Relaxed crystal structures

La5Ni6MoN18 (Cm), relaxed in r2SCAN:
{"group": "Cm", "cell": {"a": 10.559, "b": 11.866, "c": 7.859, "beta": 105.6}, "sites": [["Mo", "2a", 0.1983, 0, 0.4102], ["La", "2a", 0.8517, 0, 0.6723], ["Ni", "2a", 0.4273, 0, 0.3373], ["Ni", "2a", 0.5749, 0, 0.6689], ["N", "2a", 0.3346, 0, 0.9618], ["N", "2a", 0.639, 0, 0.0454], ["N", "2a", 0.3755, 0, 0.5489], ["N", "2a", 0.6285, 0, 0.4586], ["N", "2a", 0.3737, 0, 0.1138], ["N", "2a", 0.6109, 0, 0.8928], ["La", "4b", 0.1542, 0.3264, 0.3178], ["La", "4b", 0.8533, 0.3287, 0.7129], ["Ni", "4b", 0.439, 0.3503, 0.3271], ["Ni", "4b", 0.559, 0.3077, 0.6472], ["N", "4b", 0.3833, 0.3633, 0.9543], ["N", "4b", 0.6484, 0.2579, 0.0136], ["N", "4b", 0.3725, 0.3255, 0.5226], ["N", "4b", 0.6395, 0.363, 0.4739], ["N", "4b", 0.4102, 0.3575, 0.1059], ["N", "4b", 0.6229, 0.2761, 0.8638]]}
